Relaxed structures: P4/nmm BiOF(001) on 4H SiC(11-20)

4 cells of BiOF(001) on 1 of SiC(11-20), with [110] along [1-100]; the film is strained by +1.0% and −4.6% in the plane and +2.3% along its normal. The learned potential PET-MAD placed the film on the substrate, for up to three pairs of terminations. DFT then relaxed up to 6 Å on each side of the interface, with the rest of the substrate held and the rest of the film rigid, and the same atoms of each slab alone.

The interface (24 Bi, 48 C, 24 F, 24 O and 48 Si atoms), relaxed in r2SCAN+rVV10:
168
Lattice="5.3243 0 0 0 10.0628 0 0 0 50.4" pbc="T T F"
C 2.645 1.851 7.405
C 2.679 6.88 7.409
C 0.902 4.351 7.487
C 4.418 9.383 7.488
Si 2.85 0.123 7.647
Si 1.081 2.62 7.674
Si 2.468 5.153 7.65
Si 4.242 7.652 7.676
C 5.302 1.866 8.943
Si 3.545 2.509 8.896
C 3.55 4.388 8.941
Si 5.302 5.022 8.922
C 0.02 6.898 8.943
Si 1.777 7.544 8.897
C 1.769 9.423 8.94
Si 0.018 10.053 8.924
C 2.665 1.886 10.481
Si 0.885 2.518 10.511
C 0.871 4.41 10.493
Si 2.649 5.029 10.508
C 2.658 6.919 10.48
Si 4.438 7.549 10.512
C 4.45 9.441 10.496
Si 2.672 10.06 10.508
C 5.322 1.882 12.032
Si 3.547 2.513 12.025
C 3.547 4.406 12.029
Si 5.322 5.027 12.031
C 0.002 6.913 12.032
Si 1.776 7.545 12.025
C 1.777 9.437 12.029
Si 0.002 10.059 12.032
C 2.662 1.884 13.566
Si 0.887 2.515 13.566
C 0.887 4.407 13.566
Si 2.662 5.03 13.566
C 2.662 6.916 13.566
Si 4.437 7.546 13.566
C 4.437 9.438 13.566
Si 2.662 10.062 13.566
C 0 1.884 15.103
Si 3.549 2.515 15.103
C 3.549 4.407 15.103
Si 0 5.03 15.103
C 0 6.916 15.103
Si 1.775 7.546 15.103
C 1.775 9.438 15.103
Si 0 10.062 15.103
C 2.662 1.884 16.64
Si 0.887 2.515 16.64
C 0.887 4.407 16.64
Si 2.662 5.03 16.64
C 2.662 6.916 16.64
Si 4.437 7.546 16.64
C 4.437 9.438 16.64
Si 2.662 10.062 16.64
C 0 1.884 18.177
Si 3.549 2.515 18.177
C 3.549 4.407 18.177
Si 0 5.03 18.177
C 0 6.916 18.177
Si 1.775 7.546 18.177
C 1.775 9.438 18.177
Si 0 10.062 18.177
C 2.66 1.885 19.716
Si 0.883 2.514 19.717
C 0.886 4.407 19.718
Si 2.662 5.03 19.717
C 2.664 6.917 19.717
Si 4.44 7.545 19.717
C 4.437 9.439 19.717
Si 2.662 10.061 19.717
Si 3.545 2.518 21.249
Si 1.779 7.548 21.25
Si 0.005 0 21.25
C 5.322 1.888 21.253
C 3.539 4.412 21.258
Si 5.319 5.032 21.251
C 0.001 6.919 21.252
C 1.785 9.442 21.258
C 2.636 1.878 22.8
Si 0.867 2.508 22.828
C 0.889 4.391 22.808
Si 2.651 5.024 22.823
C 2.69 6.909 22.8
Si 4.459 7.541 22.828
C 4.437 9.424 22.807
Si 2.674 10.056 22.822
Si 0.112 0.066 24.198
Si 3.63 2.575 24.183
Si 5.214 5.097 24.199
Si 1.695 7.607 24.183
C 5.289 1.857 24.311
C 3.563 4.378 24.298
C 0.036 6.888 24.312
C 1.763 9.41 24.297
F 2.879 2.134 25.742
F 2.446 7.162 25.741
F 0.512 4.622 25.77
F 4.812 9.655 25.77
Bi 2.727 4.792 26.9
Bi 2.599 9.824 26.899
Bi 0.063 2.282 26.968
Bi 5.262 7.316 26.969
O 4.04 3.56 28.245
O 1.284 8.596 28.245
O 1.354 1.019 28.272
O 4.028 1.032 28.253
O 1.405 3.542 28.283
O 1.302 6.069 28.252
O 3.967 6.055 28.271
O 3.922 8.579 28.282
Bi 2.701 2.287 29.585
Bi 0.048 4.809 29.588
Bi 2.624 7.325 29.586
Bi 5.277 9.836 29.594
F 0.042 2.286 30.435
F 2.611 4.809 30.447
F 5.287 7.315 30.453
F 2.719 9.841 30.464
F 2.665 2.293 32.382
F 0.003 4.808 32.382
F 2.665 7.324 32.382
F 0.003 9.84 32.382
Bi 0 2.29 33.239
Bi 2.662 4.806 33.239
Bi 0 7.321 33.239
Bi 2.662 9.837 33.239
O 1.331 1.032 34.565
O 3.994 1.031 34.565
O 1.332 3.547 34.565
O 3.994 3.548 34.565
O 1.331 6.064 34.565
O 3.994 6.063 34.565
O 1.332 8.578 34.565
O 3.994 8.579 34.565
Bi 2.668 2.291 35.89
Bi 0.005 4.807 35.89
Bi 2.668 7.322 35.89
Bi 0.005 9.838 35.89
F 5.323 2.29 36.746
F 2.661 4.806 36.746
F 5.323 7.321 36.746
F 2.661 9.837 36.746
F 2.662 2.292 38.696
F 0 4.807 38.696
F 2.662 7.323 38.696
F 0 9.839 38.696
Bi 5.31 2.292 39.568
Bi 2.648 4.808 39.568
Bi 5.31 7.324 39.568
Bi 2.648 9.84 39.568
O 1.32 1.034 40.882
O 3.982 1.034 40.882
O 1.32 3.55 40.882
O 3.982 3.55 40.882
O 1.32 6.066 40.882
O 3.982 6.066 40.882
O 1.32 8.581 40.882
O 3.982 8.582 40.882
Bi 2.651 2.284 42.205
Bi 5.313 4.8 42.205
Bi 2.651 7.316 42.205
Bi 5.313 9.831 42.205
F 5.318 2.314 43.004
F 2.656 4.83 43.004
F 5.318 7.346 43.004
F 2.656 9.861 43.004

The strained slab of P4/nmm BiOF(001) alone (24 Bi, 24 F and 24 O atoms), relaxed in r2SCAN+rVV10:
72
Lattice="5.3243 0 0 0 10.0628 0 0 0 30.24" pbc="T T F"
F 2.45 2.292 6.697
F 0.21 4.807 6.694
F 2.45 7.324 6.699
F 0.209 9.837 6.695
Bi 0.054 2.285 7.5
Bi 2.602 4.8 7.503
Bi 0.056 7.317 7.504
Bi 2.601 9.829 7.501
O 1.33 1.029 8.831
O 3.991 1.027 8.805
O 1.326 3.546 8.835
O 3.992 3.545 8.808
O 1.329 6.06 8.834
O 3.993 6.061 8.807
O 1.329 8.576 8.835
O 3.989 8.578 8.807
Bi 2.703 2.284 10.136
Bi 5.279 4.805 10.138
Bi 2.702 7.316 10.135
Bi 5.279 9.834 10.135
F 5.203 2.287 10.996
F 2.778 4.8 10.995
F 5.2 7.32 10.991
F 2.78 9.831 11.001
F 2.668 2.282 12.954
F 0.006 4.798 12.954
F 2.668 7.313 12.954
F 0.006 9.829 12.954
Bi 0.003 2.279 13.812
Bi 2.665 4.795 13.812
Bi 0.003 7.311 13.812
Bi 2.665 9.826 13.812
O 1.334 1.022 15.137
O 3.997 1.021 15.137
O 1.335 3.536 15.137
O 3.997 3.537 15.137
O 1.334 6.053 15.137
O 3.997 6.052 15.137
O 1.335 8.568 15.137
O 3.997 8.569 15.137
Bi 2.671 2.28 16.462
Bi 0.009 4.796 16.462
Bi 2.671 7.312 16.462
Bi 0.009 9.828 16.462
F 0.002 2.279 17.318
F 2.664 4.795 17.318
F 0.002 7.311 17.318
F 2.664 9.826 17.318
F 2.665 2.281 19.268
F 0.003 4.797 19.268
F 2.665 7.312 19.268
F 0.003 9.828 19.268
Bi 5.313 2.282 20.14
Bi 2.651 4.798 20.14
Bi 5.313 7.313 20.14
Bi 2.651 9.829 20.14
O 1.323 1.024 21.454
O 3.985 1.024 21.454
O 1.323 3.539 21.454
O 3.985 3.54 21.454
O 1.323 6.055 21.454
O 3.985 6.055 21.454
O 1.323 8.571 21.454
O 3.985 8.571 21.454
Bi 2.654 2.273 22.777
Bi 5.316 4.789 22.777
Bi 2.654 7.305 22.777
Bi 5.316 9.821 22.777
F 5.321 2.304 23.576
F 2.659 4.819 23.576
F 5.321 7.335 23.576
F 2.659 9.851 23.576
